Relaxed surfaces of La2SiP2O2 (Ibam)

Miller indices refer to the conventional cell with roughly a = 17.0 Å, b = 5.7 Å, c = 5.7 Å. A slab's termination, or an adsorbate's site, needn't be the most stable one. Unless it was free, the lattice is the bulk crystal's, which may come from another functional.

A (411) slab (16 La, 16 O, 16 P and 8 Si atoms), relaxed in r2SCAN:
56
Lattice="8.2626 0 0 4.0965 11.4848 0 0 0 25.735" pbc="T T F"
O 7.23 8.995 7.966
O 11.379 9.007 7.999
Si 7.018 3.191 8.123
P 7.338 1.058 8.231
P 3.055 0.972 8.425
P 9.057 4.03 8.52
P 5.282 4.346 8.475
La 3.146 6.775 8.589
La 7.222 6.761 8.639
La 9.273 9.843 8.7
La 5.174 9.869 8.76
Si 1.073 1.816 9
O 9.333 7.566 9.345
O 5.171 7.638 9.428
Si 3.122 0.416 10.572
O 3.127 6.116 10.788
O 7.252 6.206 10.914
P 1.125 1.225 11.212
La 3.141 3.779 11.263
La 7.241 3.816 11.315
P 7.297 9.757 11.331
P 5.145 1.018 11.407
P 11.336 9.606 11.514
La 5.179 6.968 11.748
La 9.331 6.95 11.729
Si 9.308 10.366 12.097
O 5.177 4.615 12.192
O 9.339 4.64 12.172
O 3.137 3.09 13.543
O 7.239 3.065 13.563
Si 11.366 8.824 13.638
La 3.135 0.737 13.987
La 7.247 0.755 14.006
P 9.338 9.584 14.221
P 3.17 6.687 14.328
La 9.337 3.889 14.42
P 5.115 9.433 14.404
La 5.174 3.926 14.472
P 7.19 6.48 14.523
O 1.063 1.499 14.821
O 5.187 1.589 14.947
Si 5.193 7.289 15.163
O 3.144 0.067 16.307
O 7.244 0.139 16.39
Si 7.241 5.889 16.735
La 7.237 9.321 16.975
La 11.401 9.347 17.035
La 1.092 0.944 17.096
La 5.169 0.93 17.146
P 7.52 3.675 17.214
P 3.033 3.359 17.26
P 5.259 6.733 17.31
P 9.239 6.647 17.504
Si 9.56 4.514 17.612
O 9.295 10.183 17.736
O 5.181 10.195 17.769
